Relaxed point defects in BAlO3 (R-3c)

Each is one defect in a periodic cell, named by the atoms that it adds and removes. Nearby atoms may have rearranged, and its site needn't be the most stable one. Unless it was free, the lattice is the bulk crystal's, which may come from another functional.

One interstitial Li atom (Al22B22LiO66, charge +1), loosely relaxed in r2SCAN:
111
Lattice="-2.2324 -1.2889 9.1687 -8.9296 2.5778 -4.5843 2.2324 -9.0222 -4.5843" pbc="T T T"
Al -6.728 -3.884 -6.899
O -5.148 -3.758 -5.813
O -2.921 -7.642 -5.737
B -6.698 -6.447 -5.74
O -5.316 -6.446 -5.742
B -2.227 -6.449 -5.736
O -7.383 -5.249 -5.737
O -7.545 -2.576 -5.736
Al -4.453 -5.21 -4.606
Al -6.747 -1.268 -4.605
Li -4.461 -2.581 -4.307
O -5.991 -5.054 -3.46
O -5.839 -0.014 -3.456
O 0.691 -8.928 -3.446
B -4.464 -7.731 -3.441
O -1.379 -7.732 -3.438
B 0 -7.736 -3.446
O -3.768 -6.54 -3.441
O 0.687 -6.539 -3.448
O -1.543 -5.059 -3.438
O -8.067 -3.863 -3.44
B -6.695 -3.871 -3.439
O -3.616 -3.865 -3.422
B -2.221 -3.867 -3.435
O -5.997 -2.664 -3.423
O -8.242 -1.194 -3.442
O -3.767 -1.205 -3.42
O -8.234 1.194 -3.445
Al -6.695 -6.447 -2.301
Al -2.224 -6.445 -2.288
Al -6.697 1.288 -2.302
Al -4.457 -2.575 -2.085
O -0.849 -9.023 -1.15
O -5.151 -6.358 -1.152
O -7.545 -5.156 -1.16
B 0.001 -5.155 -1.153
O -0.684 -3.957 -1.154
O -7.381 -2.485 -1.153
O -0.842 -1.285 -1.152
O -7.39 -0.091 -1.153
O -9.619 1.383 -1.153
O -2.919 -7.828 -1.149
O -0.684 -6.35 -1.15
B -4.457 -5.174 -1.136
O -3.082 -5.152 -1.146
O -5.154 -3.974 -1.118
O -2.903 -2.481 -1.11
B -6.71 -1.282 -1.136
O -5.324 -1.28 -1.107
B -2.215 -1.279 -1.131
O -2.92 -0.097 -1.146
Al -8.923 -7.732 -0.007
Al -4.459 -7.74 -0.005
Al 0.004 -7.734 -0.006
Al -6.71 -3.876 -0.02
Al -2.209 -3.876 0.015
Al -8.934 0.006 -0.008
Al -4.457 0.016 0.015
O 0.699 -9.111 1.14
O -6.002 -7.641 1.14
O -1.533 -7.645 1.141
O -3.602 -6.453 1.135
B -2.22 -6.453 1.138
O -8.074 -6.446 1.132
B -6.696 -6.45 1.136
O -1.536 -5.255 1.144
O -6.005 -5.248 1.142
O -8.233 -3.773 1.14
O -3.765 -3.776 1.144
B -8.928 -2.571 1.134
O -1.378 -2.576 1.149
B 0 -2.573 1.148
O -8.236 -1.379 1.13
O -6.003 0.099 1.143
O -8.073 1.292 1.14
O -5.848 -2.588 1.151
B -4.459 -2.584 1.158
O -3.78 -1.385 1.153
Al -2.223 -9.019 2.293
Al -4.427 -5.18 2.272
Al -0.001 -5.158 2.289
Al -6.694 -1.251 2.273
Al -2.227 -1.284 2.288
B -6.692 -3.865 3.071
O -0.685 -8.93 3.433
O -3.082 -7.734 3.434
B 0.003 -7.735 3.428
O -5.15 -6.54 3.434
O -0.683 -6.539 3.436
O -2.917 -5.064 3.435
O -5.326 -3.874 3.362
B -2.223 -3.872 3.432
O -0.846 -3.869 3.433
O -7.372 -2.68 3.359
O -2.912 -2.675 3.431
O -9.616 -1.192 3.425
O -5.153 -1.195 3.441
B -8.927 0.006 3.429
O -7.547 -0.001 3.435
B -4.459 0.002 3.437
O -9.614 1.198 3.43
Al -2.228 -6.445 4.577
Al -4.412 -2.542 4.565
O -1.376 -5.155 5.725
O -3.783 -3.954 5.712
O -1.54 -2.481 5.725
B -6.696 -1.286 5.735
O -3.603 -1.283 5.729
B -2.222 -1.283 5.729
O -6.003 -0.102 5.733
Al -2.23 -3.863 6.865

One interstitial Li atom (Al22B22LiO66, charge -1), loosely relaxed in r2SCAN:
111
Lattice="-2.2324 -1.2889 9.1687 -8.9296 2.5778 -4.5843 2.2324 -9.0222 -4.5843" pbc="T T T"
Al -6.672 -3.865 -6.868
O -2.921 -7.647 -5.716
O -5.32 -6.469 -5.729
B -2.235 -6.451 -5.725
B -6.695 -6.448 -5.723
O -7.388 -5.258 -5.725
O -5.172 -3.809 -5.74
O -7.56 -2.57 -5.734
Al -4.483 -5.164 -4.624
Al -6.695 -1.277 -4.631
Li -4.462 -2.577 -4.479
O 0.703 -8.916 -3.425
B -4.477 -7.709 -3.424
O -1.387 -7.727 -3.424
B -0.006 -7.731 -3.425
O -3.776 -6.521 -3.449
O 0.671 -6.54 -3.424
O -6.005 -5.064 -3.428
O -1.562 -5.053 -3.432
O -8.064 -3.863 -3.439
B -6.689 -3.873 -3.412
O -3.63 -3.856 -3.41
B -2.242 -3.856 -3.425
O -5.988 -2.675 -3.412
O -8.226 -1.2 -3.443
O -3.774 -1.216 -3.419
B -8.92 -0.011 -3.434
O -5.843 -0.023 -3.439
O -8.243 1.188 -3.43
Al -6.703 -6.415 -2.257
Al -2.244 -6.434 -2.282
Al -8.896 -2.591 -2.261
Al -6.699 1.246 -2.276
Al -4.497 -2.603 -2.114
O -5.125 -6.381 -1.185
O -5.319 -1.252 -1.151
O -0.839 -9.016 -1.133
O -2.912 -7.826 -1.137
O -0.693 -6.346 -1.14
B -8.918 -5.152 -1.144
O -7.557 -5.168 -1.129
B -4.476 -5.161 -1.121
O -3.085 -5.157 -1.127
B -0.007 -5.15 -1.143
O -5.153 -3.974 -1.083
O -0.701 -3.955 -1.131
O -7.39 -2.477 -1.133
O -2.922 -2.477 -1.101
B -6.711 -1.304 -1.126
B -2.238 -1.277 -1.121
O -0.861 -1.279 -1.13
O -7.391 -0.092 -1.127
O -2.927 -0.089 -1.136
O -9.617 1.379 -1.133
Al -8.928 -7.719 0.01
Al -4.455 -7.742 0.006
Al 0.01 -7.727 0.007
Al -2.225 -3.883 0.027
Al -8.925 0.005 0.017
Al -4.475 0.014 0.026
Al -6.696 -3.882 0.523
O -5.856 -5.467 1.015
O -8.488 -3.78 1
O -5.736 -2.363 1.032
O -1.529 -7.653 1.14
O -8.044 -6.465 1.148
B -6.66 -6.549 1.125
B -9.03 -2.548 1.115
B -4.395 -2.508 1.143
O -8.273 -1.387 1.144
O 0.687 -9.109 1.151
O -6.004 -7.757 1.159
O -3.581 -6.462 1.163
B -2.208 -6.453 1.159
O -1.525 -5.253 1.156
O -3.76 -3.741 1.157
O -1.368 -2.586 1.162
O -3.684 -1.329 1.168
O -6.016 0.125 1.17
O -8.088 1.302 1.155
Al -2.223 -9.023 2.299
Al -4.463 -5.142 2.306
Al -6.714 -1.298 2.306
Al -2.2 -1.278 2.31
B -6.704 -3.879 2.76
O -3.089 -7.742 3.448
O -0.722 -6.553 3.389
O -5.154 -6.549 3.44
O -2.913 -5.061 3.444
O -5.284 -3.868 3.413
B -2.219 -3.871 3.444
O -2.894 -2.667 3.446
O -7.407 -2.646 3.411
O -9.642 -1.176 3.44
O -5.141 -1.186 3.443
B -8.934 0.008 3.443
O -7.556 0.003 3.442
B -4.451 0.004 3.445
O -0.697 -8.931 3.451
O -0.842 -3.87 3.45
O -9.621 1.202 3.451
Al -4.453 -2.587 4.54
Al -2.233 -6.446 4.584
O -1.476 -5.094 5.74
O -3.801 -3.945 5.746
O -1.547 -2.471 5.744
B -6.7 -1.305 5.74
O -3.615 -1.29 5.732
B -2.236 -1.279 5.736
O -6.001 -0.115 5.74
Al -2.263 -3.844 6.89

One interstitial Li atom (Al22B22LiO66, atomic moments summing to 0.6 μB), loosely relaxed in r2SCAN:
111
Lattice="-2.2324 -1.2889 9.1687 -8.9296 2.5778 -4.5843 2.2324 -9.0222 -4.5843" pbc="T T T"
Al -6.695 -6.44 -9.162
Al -6.68 -3.874 -6.868
O -2.922 -7.642 -5.72
O -5.323 -6.46 -5.731
B -6.702 -6.45 -5.728
B -2.233 -6.446 -5.726
O -7.392 -5.257 -5.726
O -5.165 -3.796 -5.734
O -7.553 -2.576 -5.729
Al -4.476 -5.181 -4.613
Al -6.711 -1.271 -4.616
Li -4.463 -2.579 -4.384
O 0.692 -8.924 -3.432
B -4.468 -7.729 -3.427
O -1.379 -7.728 -3.425
B 0.002 -7.729 -3.428
O -3.775 -6.535 -3.438
O 0.691 -6.537 -3.431
O -6.004 -5.065 -3.431
O -1.552 -5.058 -3.43
O -8.068 -3.863 -3.435
B -6.693 -3.874 -3.424
O -3.62 -3.86 -3.399
B -2.23 -3.861 -3.421
O -5.995 -2.671 -3.402
O -8.232 -1.195 -3.44
O -3.777 -1.209 -3.398
B -8.925 -0.001 -3.432
O -5.847 -0.009 -3.43
O -8.237 1.192 -3.434
Al -6.7 -6.443 -2.287
Al -2.233 -6.443 -2.282
Al -8.923 -2.579 -2.287
Al -6.698 1.28 -2.285
Al -4.467 -2.581 -2.108
O -5.145 -6.364 -1.156
O -0.85 -9.022 -1.138
O -2.921 -7.827 -1.138
O -0.69 -6.349 -1.139
O -7.55 -5.152 -1.147
B -4.464 -5.17 -1.128
O -3.085 -5.155 -1.134
B -0.002 -5.154 -1.144
O -5.159 -3.975 -1.108
O -0.693 -3.958 -1.137
O -7.379 -2.487 -1.143
O -2.913 -2.479 -1.099
B -6.707 -1.288 -1.128
O -5.321 -1.271 -1.116
B -2.225 -1.278 -1.121
O -0.851 -1.283 -1.137
O -7.391 -0.094 -1.139
O -2.924 -0.093 -1.133
O -9.622 1.378 -1.14
Al -4.461 -7.739 0.008
Al 0 -7.732 0.004
Al -2.218 -3.877 0.027
Al -8.934 0.002 0.007
Al -4.466 0.018 0.029
Al -6.707 -3.874 0.058
O -1.541 -7.644 1.149
O -8.071 -6.456 1.139
B -6.688 -6.472 1.132
O -5.969 -5.306 1.081
O -8.306 -3.778 1.078
O -3.762 -3.763 1.149
B -8.954 -2.571 1.13
O -5.817 -2.522 1.088
O -8.251 -1.38 1.138
O 0.688 -9.113 1.15
O -6.003 -7.671 1.155
O -3.608 -6.447 1.155
B -2.229 -6.45 1.155
O -1.537 -5.254 1.155
B -4.447 -2.56 1.15
O -1.374 -2.578 1.157
O -3.756 -1.364 1.166
O -6.011 0.099 1.163
O -8.079 1.291 1.151
Al -2.228 -9.021 2.3
Al -4.464 -5.139 2.302
Al -6.714 -1.299 2.304
Al -2.224 -1.285 2.301
B -6.698 -3.869 2.945
O -0.69 -8.928 3.442
O -3.086 -7.736 3.446
B 0 -7.732 3.437
O -5.154 -6.541 3.443
O -0.697 -6.541 3.424
O -2.914 -5.064 3.446
O -5.295 -3.867 3.435
B -2.222 -3.872 3.442
O -0.844 -3.872 3.442
O -7.399 -2.654 3.434
O -2.904 -2.671 3.442
O -9.63 -1.18 3.437
O -5.153 -1.193 3.447
B -8.931 0.01 3.44
O -7.553 0.005 3.446
B -4.462 0.002 3.445
O -9.62 1.204 3.443
Al -2.231 -6.445 4.588
Al -4.438 -2.576 4.556
O -1.405 -5.143 5.737
O -3.781 -3.954 5.743
O -1.546 -2.48 5.737
B -6.704 -1.293 5.749
O -3.614 -1.291 5.734
B -2.234 -1.285 5.735
O -6.006 -0.107 5.742
Al -2.238 -3.862 6.881
